Relaxed surfaces of BiTaSe2 (P-6m2)

Miller indices refer to the conventional cell with roughly a = 3.4 Å, c = 9.4 Å. A slab's termination, or an adsorbate's site, needn't be the most stable one. Unless it was free, the lattice is the bulk crystal's, which may come from another functional.

A (0001) slab (2 Bi, 4 Se and 2 Ta atoms), relaxed in r2SCAN+rVV10 with the first 3 atoms held:
8
Lattice="3.4673 0 0 -1.7336 3.0028 0 0 0 30.3168" pbc="T T F"
Ta 0 2.002 12.043
Se 0 0 13.681
Bi 0 0 16.636
Bi 0 0 7.458
Se 0 0 10.417
Se 0 0 19.565
Ta 0 2.002 21.211
Se 0 0 22.851

A (20-21) slab (14 Bi, 28 Se and 14 Ta atoms), relaxed in r2SCAN+rVV10 with the first 22 atoms held:
56
Lattice="6.9346 0 0 1.7336 18.6152 0 0 0 25.272" pbc="T T F"
Se 1.734 5.665 10.942
Se 5.201 5.665 10.942
Bi 1.734 8.581 11.419
Bi 5.201 8.581 11.419
Ta 3.467 3.887 11.666
Ta 6.935 3.887 11.666
Se 1.734 11.497 11.895
Se 5.201 11.497 11.895
Se 1.734 14.731 12.424
Se 5.201 14.731 12.424
Bi 1.734 17.646 12.9
Bi 5.201 17.646 12.9
Ta 3.467 12.952 13.147
Ta 6.935 12.952 13.147
Se 3.467 1.947 13.377
Se 6.935 1.947 13.377
Se 3.467 5.181 13.905
Se 6.935 5.181 13.905
Bi 3.467 8.097 14.382
Bi 6.935 8.097 14.382
Ta 1.734 3.403 14.629
Ta 5.201 3.403 14.629
Se 3.463 4.626 7.273
Se 6.931 2.758 7.488
Se 6.932 6.238 7.995
Ta 1.501 4.308 8.782
Ta 5.434 4.309 8.768
Bi 6.886 9.119 8.819
Bi 3.353 9.271 8.839
Se 3.415 12.054 8.828
Se 6.882 12.05 8.863
Se 3.378 15.088 9.276
Se 6.88 15.084 9.271
Bi 2.973 17.814 9.974
Bi 6.807 17.767 9.973
Ta 1.681 13.402 10.235
Ta 5.153 13.414 10.235
Se 1.754 2.384 10.424
Se 5.174 2.39 10.431
Se 3.431 10.906 14.671
Se 6.9 11.057 15.132
Se 3.435 14.531 15.225
Se 6.887 14.185 15.581
Bi 6.577 17.059 15.729
Ta 2.022 12.563 15.887
Ta 4.843 12.555 15.897
Bi 3.163 17.482 15.856
Se 5.196 1.37 16.334
Se 1.627 1.686 16.67
Se 1.825 4.881 16.922
Ta 6.531 3.412 17.081
Bi 5.897 6.742 17.09
Ta 3.724 3.19 17.174
Bi 3.144 7.73 17.316
Se 3.418 12.192 17.952
Se 5.097 4.179 19.018

A (11-24) slab (16 Bi, 32 Se and 16 Ta atoms), relaxed in r2SCAN+rVV10 with the first 24 atoms held:
64
Lattice="11.5094 0 0 0 12.011 0 0 0 25.9691" pbc="T T F"
Se 2.884 0 11.204
Se 2.884 6.006 11.204
Ta 0.532 1.001 11.601
Bi 6.287 3.003 11.601
Ta 0.532 7.006 11.601
Bi 6.287 9.008 11.601
Se 9.689 0 11.997
Se 9.689 6.006 11.997
Se 1.839 3.003 12.588
Se 1.839 9.008 12.588
Bi 5.242 0 12.985
Ta 10.997 4.004 12.985
Bi 5.242 6.006 12.985
Ta 10.997 10.009 12.985
Se 8.645 3.003 13.381
Se 8.645 9.008 13.381
Se 0.795 0 13.972
Se 0.795 6.006 13.972
Ta 9.952 1.001 14.368
Bi 4.198 3.003 14.368
Ta 9.952 7.006 14.368
Bi 4.198 9.008 14.368
Se 7.6 0 14.765
Se 7.6 6.006 14.765
Se 3.81 7.705 6.656
Se 3.464 0.248 6.784
Se 1.296 3.011 7.822
Se 1.125 9.088 7.764
Ta 3.435 10.044 7.802
Bi 8.608 0.508 7.96
Bi 5.343 6.165 8.295
Ta 2.42 1.104 8.924
Ta 2.563 7.235 8.905
Bi 6.252 10.975 8.854
Bi 7.552 8.204 8.974
Se 0.161 0.007 9.223
Bi 8.192 3.163 9.151
Se 0.354 5.982 9.169
Se 4.032 2.983 9.729
Se 3.867 9.025 10.051
Ta 1.606 3.917 10.21
Ta 1.538 10.007 10.186
Se 10.728 3.015 10.63
Se 10.701 8.986 10.621
Se 11.293 2.98 15.348
Se 11.266 9.021 15.339
Ta 8.946 4.001 15.783
Ta 8.878 9.922 15.759
Se 6.617 3.02 15.918
Se 6.452 8.989 16.24
Se 10.323 6.013 16.746
Bi 2.292 9.168 16.818
Se 10.13 11.988 16.8
Bi 2.932 2.198 16.995
Ta 8.064 7.11 17.045
Ta 7.921 1.229 17.064
Bi 4.232 4.969 17.115
Bi 5.142 0.159 17.674
Bi 1.876 6.513 18.009
Se 9.188 9.016 18.147
Se 9.359 3.082 18.205
Ta 7.05 4.038 18.167
Se 7.02 6.254 19.185
Se 6.674 1.699 19.313

A (10-11) slab (5 Bi, 10 Se and 5 Ta atoms), relaxed in r2SCAN+rVV10 with the first 8 atoms held:
20
Lattice="3.4673 0 0 1.7336 9.664 0 0 0 28.695" pbc="T T F"
Se 1.734 4.99 12.24
Ta 3.467 3.122 12.683
Bi 1.734 7.798 13.158
Se 3.467 0.942 14.076
Se 3.467 4.057 15.094
Ta 1.734 2.189 15.537
Bi 3.467 6.865 16.012
Se 1.734 0.009 16.93
Bi 3.467 0.079 7.877
Se 3.465 2.791 8.328
Se 3.465 5.722 9.106
Ta 1.731 3.94 9.91
Bi 3.465 8.375 10.262
Se 1.734 1.791 11.274
Se 1.734 3.123 17.914
Ta 3.467 1.257 18.493
Bi 1.733 5.864 18.729
Se 1.735 8.657 19.9
Ta 1.736 0.633 20.783
Se 3.469 2.509 20.881

A (1 0 -1 10) slab (12 Bi, 24 Se and 12 Ta atoms), relaxed in r2SCAN+rVV10 with the first 23 atoms held:
48
Lattice="3.4673 0 0 0 31.4012 0 0 0 27.6955" pbc="T T F"
Se 1.734 30.353 11.462
Bi 0 8.43 11.652
Se 1.734 17.908 11.842
Ta 0 23.173 11.945
Se 0 27.481 12.34
Bi 1.734 5.558 12.53
Se 0 15.037 12.72
Ta 1.734 20.302 12.823
Se 1.734 24.61 13.218
Bi 0 2.687 13.409
Se 1.734 12.166 13.599
Ta 0 17.431 13.701
Se 0 21.738 14.097
Bi 1.734 31.217 14.287
Se 0 9.294 14.477
Ta 1.734 14.559 14.58
Se 1.734 18.867 14.975
Bi 0 28.345 15.165
Se 1.734 6.423 15.355
Ta 0 11.688 15.458
Se 0 15.995 15.854
Bi 1.734 25.474 16.044
Se 0 3.551 16.234
Se 0 1.078 7.64
Se 1.734 29.478 8.378
Se 0 26.509 9.158
Ta 1.734 0.491 9.361
Bi 0 13.865 10.14
Se 1.734 23.676 10.076
Ta 0 28.858 10.22
Se 0 2.048 10.633
Bi 1.734 11.276 10.605
Se 0 20.778 10.936
Ta 1.734 26.098 11.062
Ta 1.734 8.825 16.31
Se 1.734 13.114 16.743
Bi 0 22.536 17.102
Se 1.734 0.541 17.194
Ta 0 5.977 17.198
Se 0 10.255 17.63
Bi 1.734 19.917 17.633
Ta 1.734 3.07 18.164
Se 1.734 7.42 18.492
Ta 0 0.844 19.028
Bi 0 16.771 19.022
Se 0 4.61 19.378
Bi 1.734 14.298 19.452
Se 1.734 1.853 20.603

A (11-25) slab (18 Bi, 36 Se and 18 Ta atoms), relaxed in r2SCAN+rVV10 with the first 30 atoms held:
72
Lattice="12.011 0 0 3.0028 12.6299 0 0 0 26.2478" pbc="T T F"
Se 6.006 2.152 11.096
Se 12.011 2.152 11.096
Ta 8.007 12.401 11.233
Ta 14.013 12.401 11.233
Se 3.003 10.019 11.369
Se 9.008 10.019 11.369
Bi 3.003 5.491 11.863
Bi 9.008 5.491 11.863
Se 3.003 0.962 12.357
Se 9.008 0.962 12.357
Ta 5.005 11.211 12.493
Ta 11.01 11.211 12.493
Se 6.006 8.83 12.63
Se 12.011 8.83 12.63
Bi 6.006 4.301 13.124
Bi 12.011 4.301 13.124
Se 3.003 12.402 13.618
Se 9.008 12.402 13.618
Ta 8.007 10.021 13.754
Ta 14.013 10.021 13.754
Se 3.003 7.64 13.891
Se 9.008 7.64 13.891
Bi 3.003 3.111 14.385
Bi 9.008 3.111 14.385
Se 6.006 11.213 14.879
Se 12.011 11.213 14.879
Ta 5.005 8.831 15.015
Ta 11.01 8.831 15.015
Se 6.006 6.45 15.152
Se 12.011 6.45 15.152
Se 4.511 3.726 6.878
Se 11.943 3.529 7.056
Se 2.963 0.572 7.523
Se 9.036 1.021 7.555
Ta 2.271 2.926 7.634
Bi 6.887 7.454 7.551
Bi 11.916 8.962 8.263
Ta 4.699 2.026 8.829
Ta 10.97 1.976 8.763
Se 3.023 12.318 8.825
Se 9.057 12.472 8.794
Bi 6.27 5.155 9.32
Bi 9.385 7.846 9.42
Bi 4.868 7.731 9.699
Se 9.076 3.425 9.805
Ta 2.042 0.933 9.948
Ta 8.108 0.991 9.961
Se 2.871 3.368 9.986
Bi 12.275 6.723 10.11
Se 6.026 11.152 10.132
Se 12.015 11.226 10.111
Bi 6.258 1.759 15.926
Se 9.033 10.032 16.095
Se 2.995 10.041 16.156
Se 8.867 5.219 16.276
Ta 2.121 7.631 16.284
Ta 8.036 7.651 16.315
Se 3.07 5.174 16.43
Bi 10.93 0.838 16.538
Bi 3.368 0.744 16.846
Bi 12.278 3.441 16.936
Ta 10.697 6.565 17.422
Se 6.016 8.911 17.425
Ta 4.96 6.617 17.48
Se 12.059 8.744 17.461
Bi 8.92 12.226 17.941
Ta 8.273 5.66 18.627
Bi 0.882 1.156 18.731
Se 3.029 7.565 18.693
Se 8.962 8.015 18.738
Se 5.928 5.021 19.153
Se 10.504 4.857 19.38

A (10-12) slab (6 Bi, 12 Se and 6 Ta atoms), relaxed in r2SCAN+rVV10 with the first 12 atoms held:
24
Lattice="3.4673 0 0 0 10.9747 0 0 0 30.8762" pbc="T T F"
Bi 0 7.688 12.477
Ta 0 1.653 13.314
Se 1.734 3.572 13.373
Se 0 10.161 14.093
Bi 1.734 6.045 14.99
Ta 1.734 0.01 15.828
Se 0 1.929 15.886
Se 1.734 8.518 16.607
Bi 0 4.402 17.503
Ta 0 9.342 18.341
Se 1.734 0.286 18.4
Se 0 6.875 19.12
Bi 0 0.061 8.04
Se 0 2.629 9.014
Bi 1.734 9.117 9.856
Se 0 5.222 10.732
Ta 1.734 3.277 10.858
Se 1.734 0.825 11.584
Bi 1.734 2.729 19.869
Ta 1.734 7.728 20.909
Se 0 9.689 20.898
Se 1.734 5.161 21.719
Ta 0 6.524 22.985
Se 1.734 8.298 23.57

A (10-14) slab (7 Bi, 14 Se and 7 Ta atoms), relaxed in r2SCAN+rVV10 with the first 17 atoms held:
28
Lattice="3.4673 0 0 0 15.1209 0 0 0 30.7943" pbc="T T F"
Ta 1.734 1.995 11.706
Se 0 3.785 12.4
Bi 1.734 7.965 12.922
Se 0 12.145 13.445
Ta 0 14.731 13.53
Se 1.734 1.4 14.224
Bi 0 5.58 14.746
Se 1.734 9.76 15.269
Ta 1.734 12.346 15.355
Se 0 14.136 16.048
Bi 1.734 3.195 16.571
Se 0 7.375 17.093
Ta 0 9.96 17.179
Se 1.734 11.751 17.872
Bi 0 0.81 18.395
Se 1.734 4.99 18.918
Ta 1.734 7.575 19.003
Bi 0 14.991 7.965
Bi 1.734 12.712 9.166
Se 0 2.033 9.761
Bi 0 10.17 11.306
Se 1.734 14.57 11.627
Se 0 9.376 19.702
Se 0 2.492 20.838
Ta 0 5.18 20.902
Se 1.734 7.047 21.515
Ta 1.734 3.409 22.464
Se 0 4.883 23.614

A (10-19) slab (11 Bi, 22 Se and 11 Ta atoms), relaxed in r2SCAN+rVV10 with the first 23 atoms held:
44
Lattice="3.4673 0 0 1.7336 28.5433 0 0 0 27.6657" pbc="T T F"
Se 1.734 18.122 11.315
Bi 3.467 8.642 11.417
Se 3.467 27.706 11.519
Ta 1.734 20.545 12.222
Se 3.467 15.279 12.282
Bi 1.734 5.799 12.383
Se 1.734 24.863 12.485
Se 1.734 12.436 13.248
Ta 3.467 17.702 13.189
Bi 3.467 2.956 13.35
Se 3.467 22.02 13.451
Se 3.467 9.593 14.214
Ta 1.734 14.859 14.155
Bi 1.734 0.113 14.316
Se 1.734 19.176 14.418
Ta 3.467 12.016 15.121
Se 1.734 6.75 15.181
Bi 1.734 25.813 15.282
Se 3.467 16.333 15.384
Se 3.467 3.907 16.147
Ta 1.734 9.173 16.088
Bi 3.467 22.97 16.249
Se 1.734 13.49 16.35
Se 3.467 1.173 7.634
Se 3.467 26.736 8.463
Se 1.734 23.793 9.336
Ta 1.734 0.636 9.37
Se 3.467 20.986 10.338
Ta 1.734 26.174 10.324
Se 3.467 2.229 10.598
Bi 1.734 11.205 10.709
Ta 3.467 23.438 11.252
Ta 3.467 6.369 17.045
Se 1.734 0.925 17.2
Se 3.467 10.641 17.326
Bi 1.734 20.075 17.394
Bi 3.467 17.489 18.017
Ta 1.734 3.481 18.091
Se 1.734 7.837 18.313
Ta 3.467 1.285 19.023
Se 3.467 5.056 19.259
Bi 1.734 14.357 19.53
Bi 3.467 11.917 20.019
Se 1.734 2.341 20.567

A (10-18) slab (10 Bi, 20 Se and 10 Ta atoms), relaxed in r2SCAN+rVV10 with the first 19 atoms held:
40
Lattice="3.4673 0 0 0 25.7184 0 0 0 28.2275" pbc="T T F"
Bi 0 14.5 11.74
Ta 1.734 0.705 12.097
Se 1.734 5.03 12.198
Se 0 21.164 12.355
Bi 1.734 11.695 12.812
Ta 0 23.619 13.17
Se 0 2.226 13.27
Se 1.734 18.36 13.427
Bi 0 8.89 13.885
Ta 1.734 20.815 14.242
Se 1.734 25.139 14.343
Se 0 15.555 14.5
Bi 1.734 6.085 14.957
Ta 0 18.01 15.315
Se 0 22.335 15.415
Se 1.734 12.75 15.572
Bi 0 3.281 16.03
Ta 1.734 15.205 16.387
Se 1.734 19.53 16.488
Bi 0 25.362 7.61
Bi 1.734 22.906 8.155
Se 0 6.928 8.264
Se 1.734 3.953 9.146
Bi 0 19.932 9.776
Ta 1.734 6.41 10.01
Se 0 1.065 10.197
Bi 1.734 17.347 10.624
Ta 0 3.519 11.037
Se 0 8.065 11.174
Se 1.734 23.977 11.289
Bi 1.734 0.778 16.846
Se 0 9.959 16.798
Ta 0 12.457 17.478
Se 0 16.742 17.578
Se 1.734 7.043 17.868
Ta 1.734 9.625 18.727
Se 1.734 13.984 18.665
Ta 0 7.436 19.694
Se 0 11.271 19.792
Se 1.734 8.538 21.212

A (10-18) slab (10 Bi, 20 Se and 10 Ta atoms), relaxed in r2SCAN+rVV10 with the first 19 atoms held:
40
Lattice="3.4673 0 0 0 25.7184 0 0 0 27.6128" pbc="T T F"
Ta 1.734 20.815 11.483
Se 1.734 25.139 11.583
Se 0 15.555 11.74
Bi 1.734 6.085 12.198
Ta 0 18.01 12.555
Se 0 22.335 12.655
Se 1.734 12.75 12.812
Bi 0 3.281 13.27
Ta 1.734 15.205 13.628
Se 1.734 19.53 13.728
Se 0 9.945 13.885
Bi 1.734 0.476 14.343
Ta 0 12.4 14.7
Se 0 16.725 14.8
Se 1.734 7.141 14.957
Bi 0 23.39 15.415
Ta 1.734 9.596 15.773
Se 1.734 13.92 15.873
Se 0 4.336 16.03
Se 0 1.273 7.626
Se 1.734 24.039 8.563
Ta 1.734 0.798 9.382
Se 0 21.139 9.564
Bi 1.734 11.359 10.33
Ta 0 23.572 10.446
Se 0 2.441 10.545
Se 1.734 18.346 10.647
Bi 0 8.806 10.967
Bi 1.734 20.618 16.531
Ta 0 6.827 16.835
Se 0 11.107 16.957
Se 1.734 1.394 17.192
Bi 0 18.018 17.362
Ta 1.734 3.981 17.988
Se 1.734 8.339 18.047
Bi 1.734 14.964 18.903
Ta 0 1.819 19.001
Se 0 5.597 19.097
Bi 0 12.546 19.564
Se 1.734 2.931 20.505
